Relaxed structures: Pbcn Mo2C(010) on P-3m1 CaMg2Sb2(0001)

3 cells of Mo2C(010) on 4 of CaMg2Sb2(0001), with [100] along [11-20]; the film is strained by +3.1% and −1.5% in the plane and −0.7% along its normal. The learned potential PET-MAD placed the film on the substrate, for up to three pairs of terminations. DFT then relaxed up to 6 Å on each side of the interface, with the rest of the substrate held and the rest of the film rigid, and the same atoms of each slab alone.

The interface (24 C, 12 Ca, 24 Mg, 48 Mo and 24 Sb atoms), relaxed in r2SCAN+rVV10:
132
Lattice="4.6518 0 0 0 16.1143 0 0 0 46.08" pbc="T T F"
Mg 2.323 1.347 6.741
Mg 4.649 5.376 6.741
Mg 2.323 9.405 6.741
Mg 4.649 13.433 6.741
Sb 4.651 2.689 7.335
Sb 2.325 6.717 7.335
Sb 4.651 10.746 7.335
Sb 2.325 14.774 7.335
Ca 0.004 0.002 9.292
Ca 2.33 4.031 9.292
Ca 0.004 8.059 9.292
Ca 2.33 12.088 9.292
Sb 2.326 1.343 11.118
Sb 0 5.371 11.118
Sb 2.326 9.4 11.118
Sb 0 13.429 11.118
Mg 0 2.686 12.046
Mg 2.326 6.714 12.046
Mg 0 10.743 12.046
Mg 2.326 14.771 12.046
Mg 2.326 1.343 14.024
Mg 0 5.371 14.024
Mg 2.326 9.4 14.024
Mg 0 13.429 14.024
Sb 0 2.686 14.951
Sb 2.326 6.714 14.951
Sb 0 10.743 14.951
Sb 2.326 14.771 14.951
Ca 0 0 16.804
Ca 2.326 4.029 16.804
Ca 0 8.057 16.804
Ca 2.326 12.086 16.804
Sb 2.326 1.343 18.656
Sb 0 5.371 18.656
Sb 2.326 9.4 18.656
Sb 0 13.429 18.656
Mg 0 2.686 19.584
Mg 2.326 6.714 19.584
Mg 0 10.743 19.584
Mg 2.326 14.771 19.584
Mg 2.326 1.343 21.562
Mg 0 5.371 21.562
Mg 2.326 9.4 21.562
Mg 0 13.429 21.562
Sb 4.622 10.722 22.392
Sb 2.305 6.708 22.495
Sb 2.36 14.815 22.475
Sb 0.042 2.685 22.615
Ca 2.217 12.114 24.045
Ca 4.574 8.081 24.289
Ca 2.464 4.138 24.374
Ca 0.241 15.963 24.607
Sb 2.226 9.63 25.822
Sb 4.419 13.154 25.958
Sb 4.376 5.622 26.533
Sb 2.749 1.098 26.61
Mg 0.452 2.883 26.717
Mg 4.515 10.305 27.148
Mg 1.977 7.366 27.258
Mg 2.09 12.857 27.329
C 0.819 8.65 28.741
C 0.849 3.25 28.811
C 0.959 14.133 28.776
Mo 2.038 4.897 28.923
Mo 2.089 10.27 28.942
Mo 4.319 7.011 29.029
Mo 4.409 12.481 28.978
Mo 2.15 15.724 29.005
Mo 4.261 1.639 29.064
Mo 4.307 9.626 30.228
C 0.932 11.359 30.248
C 0.921 0.614 30.267
Mo 2.113 2.392 30.289
Mo 4.289 4.218 30.279
C 0.913 5.962 30.251
Mo 2.128 7.758 30.252
Mo 2.185 13.112 30.262
Mo 4.334 14.978 30.26
C 3.224 3.304 31.836
C 3.242 8.67 31.798
C 3.242 14.046 31.817
Mo 4.462 1.517 31.891
Mo 2.008 5.089 31.858
Mo 4.455 6.885 31.869
Mo 2.008 10.442 31.859
Mo 4.476 12.264 31.875
Mo 2.015 15.833 31.877
C 3.238 0.612 33.312
Mo 2.044 2.375 33.295
Mo 4.429 4.233 33.286
C 3.227 5.988 33.302
Mo 2.048 7.755 33.283
Mo 4.428 9.585 33.276
C 3.239 11.35 33.295
Mo 2.049 13.121 33.289
Mo 4.425 14.961 33.293
C 0.91 3.298 34.831
C 0.91 8.669 34.831
C 0.91 14.041 34.831
Mo 4.37 1.542 34.854
Mo 2.103 5.053 34.854
Mo 4.37 6.913 34.854
Mo 2.103 10.424 34.854
Mo 4.37 12.284 34.854
Mo 2.103 15.796 34.854
C 0.909 0.61 36.29
Mo 2.105 2.396 36.294
Mo 4.365 4.194 36.293
C 0.909 5.981 36.29
Mo 2.105 7.767 36.294
Mo 4.365 9.566 36.293
C 0.909 11.353 36.29
Mo 2.105 13.139 36.294
Mo 4.365 14.937 36.293
Mo 4.489 1.541 37.867
C 3.233 3.295 37.889
Mo 1.978 5.051 37.867
Mo 4.489 6.913 37.867
C 3.233 8.666 37.889
Mo 1.978 10.422 37.867
Mo 4.489 12.284 37.867
C 3.233 14.038 37.889
Mo 1.978 15.794 37.867
Mo 2.01 2.19 39.071
Mo 4.457 4.397 39.071
Mo 2.01 7.561 39.071
Mo 4.457 9.768 39.071
Mo 2.01 12.933 39.071
Mo 4.457 15.14 39.071
C 3.239 0.611 39.383
C 3.239 5.982 39.383
C 3.239 11.354 39.383

The strained slab of Pbcn Mo2C(010) alone (24 C and 48 Mo atoms), relaxed in r2SCAN+rVV10:
72
Lattice="4.6518 0 0 0 16.1143 0 0 0 24" pbc="T T F"
C 0.916 3.313 6.703
C 0.916 8.684 6.703
C 0.916 14.056 6.703
Mo 4.33 1.724 6.988
Mo 2.154 4.902 6.989
Mo 4.33 7.096 6.988
Mo 2.154 10.273 6.989
Mo 4.33 12.467 6.988
Mo 2.154 15.645 6.989
C 0.916 0.627 8.157
Mo 2.173 2.383 8.172
Mo 4.311 4.243 8.172
C 0.916 5.999 8.157
Mo 2.173 7.754 8.172
Mo 4.311 9.614 8.172
C 0.916 11.37 8.157
Mo 2.173 13.126 8.172
Mo 4.311 14.986 8.172
C 3.242 3.313 9.742
C 3.242 8.685 9.742
C 3.242 14.056 9.742
Mo 4.476 1.505 9.783
Mo 2.008 5.121 9.784
Mo 4.476 6.877 9.783
Mo 2.008 10.493 9.784
Mo 4.476 12.248 9.783
Mo 2.008 15.864 9.784
C 3.242 0.628 11.229
Mo 2.057 2.396 11.218
Mo 4.427 4.231 11.217
C 3.242 5.999 11.229
Mo 2.057 7.767 11.218
Mo 4.427 9.603 11.217
C 3.242 11.371 11.229
Mo 2.057 13.139 11.218
Mo 4.427 14.974 11.217
Mo 4.377 1.558 12.778
C 0.916 3.313 12.755
Mo 2.109 5.069 12.778
Mo 4.377 6.929 12.778
C 0.916 8.685 12.755
Mo 2.109 10.44 12.778
Mo 4.377 12.3 12.778
C 0.916 14.056 12.755
Mo 2.109 15.812 12.778
C 0.915 0.625 14.214
Mo 2.111 2.411 14.217
Mo 4.372 4.21 14.217
C 0.915 5.997 14.214
Mo 2.111 7.783 14.217
Mo 4.372 9.582 14.217
C 0.915 11.368 14.214
Mo 2.111 13.154 14.217
Mo 4.372 14.953 14.217
Mo 4.495 1.557 15.79
C 3.239 3.311 15.813
Mo 1.984 5.067 15.791
Mo 4.495 6.929 15.79
C 3.239 8.682 15.813
Mo 1.984 10.438 15.791
Mo 4.495 12.3 15.79
C 3.239 14.053 15.813
Mo 1.984 15.809 15.791
Mo 2.016 2.206 16.994
Mo 4.463 4.413 16.995
Mo 2.016 7.577 16.994
Mo 4.463 9.784 16.995
Mo 2.016 12.949 16.994
Mo 4.463 15.155 16.995
C 3.245 0.627 17.306
C 3.245 5.998 17.306
C 3.245 11.37 17.306

The interface (24 C, 12 Ca, 24 Mg, 48 Mo and 24 Sb atoms), relaxed in r2SCAN+rVV10:
132
Lattice="4.6518 0 0 0 16.1143 0 0 0 46.08" pbc="T T F"
Mg 2.323 1.347 6.754
Mg 4.649 5.376 6.754
Mg 2.323 9.405 6.754
Mg 4.649 13.433 6.754
Sb 4.651 2.689 7.348
Sb 2.325 6.717 7.348
Sb 4.651 10.746 7.348
Sb 2.325 14.774 7.348
Ca 0.004 0.002 9.305
Ca 2.33 4.031 9.305
Ca 0.004 8.059 9.305
Ca 2.33 12.088 9.305
Sb 2.326 1.343 11.131
Sb 0 5.371 11.131
Sb 2.326 9.4 11.131
Sb 0 13.429 11.131
Mg 0 2.686 12.059
Mg 2.326 6.714 12.059
Mg 0 10.743 12.059
Mg 2.326 14.771 12.059
Mg 2.326 1.343 14.037
Mg 0 5.371 14.037
Mg 2.326 9.4 14.037
Mg 0 13.429 14.037
Sb 0 2.686 14.964
Sb 2.326 6.714 14.964
Sb 0 10.743 14.964
Sb 2.326 14.771 14.964
Ca 0 0 16.817
Ca 2.326 4.029 16.817
Ca 0 8.057 16.817
Ca 2.326 12.086 16.817
Sb 2.326 1.343 18.669
Sb 0 5.371 18.669
Sb 2.326 9.4 18.669
Sb 0 13.429 18.669
Mg 0 2.686 19.597
Mg 2.326 6.714 19.597
Mg 0 10.743 19.597
Mg 2.326 14.771 19.597
Mg 2.326 1.343 21.575
Mg 0 5.371 21.575
Mg 2.326 9.4 21.575
Mg 0 13.429 21.575
Sb 2.322 14.763 22.414
Sb 0.04 2.727 22.485
Sb 4.605 10.714 22.528
Sb 2.342 6.714 22.591
Ca 0.059 0.08 24.095
Ca 2.126 12.077 24.312
Ca 2.52 3.932 24.456
Ca 0.06 8.064 24.512
Sb 4.238 13.804 25.774
Sb 2.437 0.887 26.202
Sb 0.388 5.113 26.369
Sb 2.193 9.533 26.62
Mg 0.159 2.263 26.699
Mg 4.027 11.618 27.264
Mg 1.858 13.916 27.307
Mg 3.245 6.903 27.505
C 0.406 2.138 28.84
C 0.436 7.499 28.774
C 0.543 12.825 28.802
Mo 4.199 14.674 28.821
Mo 1.451 0.322 28.851
Mo 4.012 3.907 28.903
Mo 4.112 9.297 28.867
Mo 1.299 5.676 29.02
Mo 1.51 11.03 28.951
C 2.811 15.542 30.211
C 2.712 4.782 30.313
C 2.813 10.104 30.302
Mo 3.95 11.936 30.325
Mo 3.958 1.185 30.387
Mo 1.545 3.037 30.398
Mo 3.897 6.53 30.388
Mo 1.569 8.349 30.381
Mo 1.591 13.786 30.378
Mo 1.576 0.329 31.787
C 2.756 2.095 31.848
Mo 3.938 3.868 31.821
Mo 3.962 9.225 31.815
Mo 1.597 11.056 31.816
C 2.777 12.842 31.833
Mo 3.965 14.602 31.784
Mo 1.568 5.706 31.863
C 2.764 7.474 31.872
Mo 3.913 1.172 33.347
Mo 1.611 3.021 33.349
Mo 3.918 11.926 33.335
Mo 1.619 13.768 33.341
C 0.426 4.779 33.376
Mo 3.904 6.55 33.364
Mo 1.615 8.402 33.354
C 0.438 10.16 33.362
C 0.441 15.528 33.352
Mo 1.622 0.346 34.832
C 0.436 2.102 34.836
Mo 3.904 3.857 34.831
Mo 1.622 5.718 34.832
C 0.436 7.473 34.836
Mo 3.904 9.229 34.831
Mo 1.622 11.089 34.832
C 0.436 12.845 34.836
Mo 3.904 14.6 34.831
C 2.762 4.785 36.337
C 2.762 10.157 36.337
C 2.762 15.528 36.337
Mo 3.943 1.17 36.363
Mo 1.578 3.03 36.365
Mo 3.943 6.542 36.363
Mo 1.578 8.402 36.365
Mo 3.943 11.913 36.363
Mo 1.578 13.773 36.365
Mo 1.583 0.346 37.822
Mo 3.945 3.847 37.816
Mo 1.583 5.718 37.822
Mo 3.945 9.218 37.816
Mo 1.583 11.089 37.822
Mo 3.945 14.59 37.816
C 2.761 2.098 37.877
C 2.761 7.47 37.877
C 2.761 12.841 37.877
Mo 4.133 1.165 39.177
Mo 1.382 3.03 39.176
Mo 4.133 6.536 39.177
Mo 1.382 8.401 39.176
Mo 4.133 11.908 39.177
Mo 1.382 13.772 39.176
C 0.434 4.785 39.4
C 0.434 10.156 39.4
C 0.434 15.527 39.4

The strained slab of Pbcn Mo2C(010) alone (24 C and 48 Mo atoms), relaxed in r2SCAN+rVV10:
72
Lattice="4.6518 0 0 0 16.1143 0 0 0 24" pbc="T T F"
C 0.444 2.108 6.68
C 0.444 7.48 6.68
C 0.444 12.851 6.68
Mo 1.333 0.316 6.838
Mo 4.208 3.9 6.838
Mo 1.334 5.688 6.838
Mo 4.208 9.272 6.838
Mo 1.334 11.059 6.838
Mo 4.208 14.643 6.838
C 2.77 4.794 8.143
C 2.77 10.165 8.143
C 2.77 15.537 8.143
Mo 3.989 1.142 8.306
Mo 1.551 3.074 8.306
Mo 3.989 6.514 8.306
Mo 1.551 8.446 8.306
Mo 3.989 11.885 8.306
Mo 1.551 13.817 8.306
Mo 1.578 0.353 9.708
C 2.77 2.108 9.731
Mo 3.962 3.864 9.707
Mo 1.578 5.724 9.708
C 2.77 7.48 9.731
Mo 3.962 9.235 9.707
Mo 1.578 11.096 9.708
C 2.77 12.851 9.731
Mo 3.962 14.606 9.707
Mo 3.914 1.19 11.254
Mo 1.626 3.026 11.255
C 0.445 4.794 11.259
Mo 3.914 6.561 11.254
Mo 1.626 8.397 11.255
C 0.445 10.165 11.259
Mo 3.914 11.933 11.254
Mo 1.626 13.768 11.255
C 0.445 15.537 11.259
Mo 1.629 0.353 12.731
C 0.444 2.108 12.735
Mo 3.912 3.864 12.73
Mo 1.629 5.724 12.731
C 0.444 7.479 12.735
Mo 3.912 9.235 12.73
Mo 1.629 11.096 12.731
C 0.444 12.851 12.735
Mo 3.912 14.607 12.73
C 2.769 4.792 14.236
C 2.769 10.163 14.236
C 2.769 15.535 14.236
Mo 3.951 1.177 14.262
Mo 1.586 3.037 14.264
Mo 3.951 6.548 14.262
Mo 1.586 8.408 14.264
Mo 3.951 11.92 14.262
Mo 1.586 13.78 14.264
Mo 1.59 0.353 15.72
Mo 3.952 3.853 15.715
Mo 1.59 5.724 15.72
Mo 3.952 9.225 15.715
Mo 1.59 11.095 15.72
Mo 3.952 14.596 15.715
C 2.769 2.105 15.777
C 2.769 7.476 15.777
C 2.769 12.848 15.777
Mo 4.14 1.171 17.075
Mo 1.389 3.036 17.075
Mo 4.14 6.543 17.075
Mo 1.389 8.408 17.075
Mo 4.14 11.914 17.075
Mo 1.389 13.779 17.075
C 0.441 4.791 17.299
C 0.441 10.162 17.299
C 0.441 15.534 17.299
